Relaxed crystal structures

CoNiSi2 (P21), relaxed in r2SCAN:
{"group": "P2_1", "cell": {"a": 4.419, "b": 4.416, "c": 4.411, "beta": 90.09}, "sites": [["Co", "2a", 0.1514, 0.145, 0.8945], ["Ni", "2a", 0.3538, 0.8496, 0.4011], ["Si", "2a", 0.8487, 0.8421, 0.5987], ["Si", "2a", 0.6572, 0.1501, 0.0922]]}

CoNiSi2 (P21), relaxed in PBEsol:
{"group": "P2_1", "cell": {"a": 4.422, "b": 4.419, "c": 4.413, "beta": 90.09}, "sites": [["Co", "2a", 0.1516, 0.145, 0.8943], ["Ni", "2a", 0.3538, 0.8495, 0.4012], ["Si", "2a", 0.8484, 0.8416, 0.5986], ["Si", "2a", 0.6577, 0.1503, 0.0917]]}

Co16Si15As (R3), no spin, relaxed in r2SCAN:
{"group": "R3", "cell": {"a": 12.438, "c": 7.617}, "sites": [["Co", "3a", 0, 0, 0], ["Co", "9b", 0.0012, 0.5011, 0.0008], ["Co", "9b", 0.0136, 0.1327, 0.5302], ["Co", "9b", 0.014, 0.6308, 0.528], ["Co", "9b", 0.0343, 0.2155, 0.8608], ["Co", "9b", 0.1801, 0.4647, 0.8616], ["Si", "9b", 0.052, 0.3541, 0.0941], ["Si", "9b", 0.0533, 0.8527, 0.0902], ["Si", "9b", 0.1356, 0.1146, 0.7617], ["Si", "9b", 0.143, 0.6989, 0.0978], ["Si", "9b", 0.1666, 0.3339, 0.6359], ["As", "3a", 0, 0, 0.3045]]}

FeNi3Si4 (R3), relaxed in r2SCAN:
{"group": "R3", "cell": {"a": 6.272, "c": 7.681}, "sites": [["Fe", "3a", 0, 0, 0.145], ["Ni", "9b", 0.0731, 0.6364, 0.2832], ["Si", "3a", 0, 0, 0.848], ["Si", "9b", 0.2705, 0.0418, 0.381]]}

Hf2Ni3Si5 (Ibam), relaxed in r2SCAN:
{"group": "Ibam", "cell": {"a": 9.716, "b": 10.391, "c": 5.374}, "sites": [["Hf", "8j", 0.264, 0.3689, 0], ["Ni", "8j", 0.1242, 0.134, 0], ["Ni", "4b", 0.5, 0, 0.25], ["Si", "4a", 0, 0, 0.25], ["Si", "8g", 0, 0.2631, 0.25], ["Si", "8j", 0.3459, 0.1089, 0]]}

CoNiSi2 (P21/m), relaxed in r2SCAN:
{"group": "P2_1/m", "cell": {"a": 5.123, "b": 3.178, "c": 5.753, "beta": 89.64}, "sites": [["Co", "2e", 0.005, 0.25, 0.1957], ["Ni", "2e", 0.5057, 0.25, 0.3052], ["Si", "2e", 0.1737, 0.25, 0.5724], ["Si", "2e", 0.6933, 0.25, 0.9252]]}

CoNiSi2 (P21/m), relaxed in PBEsol:
{"group": "P2_1/m", "cell": {"a": 5.185, "b": 3.111, "c": 5.755, "beta": 89.69}, "sites": [["Co", "2e", 0.0051, 0.25, 0.1944], ["Ni", "2e", 0.5061, 0.25, 0.3077], ["Si", "2e", 0.1761, 0.25, 0.5707], ["Si", "2e", 0.6936, 0.25, 0.9272]]}

CoNiSi2 (P21), relaxed in r2SCAN:
{"group": "P2_1", "cell": {"a": 6.235, "b": 4.415, "c": 6.257, "beta": 89.92}, "sites": [["Co", "2a", 0.1239, 0, 0.2322], ["Co", "2a", 0.2751, 0.7112, 0.8768], ["Ni", "2a", 0.2296, 0.2098, 0.6268], ["Ni", "2a", 0.3741, 0.5128, 0.2803], ["Si", "2a", 0.0304, 0.5076, 0.1187], ["Si", "2a", 0.1239, 0.7075, 0.5361], ["Si", "2a", 0.3743, 0.2013, 0.9779], ["Si", "2a", 0.4711, 0.0184, 0.3686]]}

CoNiSi2 (Pmn21), relaxed in r2SCAN:
{"group": "Pmn2_1", "cell": {"a": 3.183, "b": 5.125, "c": 5.731}, "sites": [["Co", "2a", 0, 0.7549, 0.195], ["Ni", "2a", 0, 0.2566, 0.3062], ["Si", "2a", 0, 0.9358, 0.5727], ["Si", "2a", 0, 0.4299, 0.9249]]}
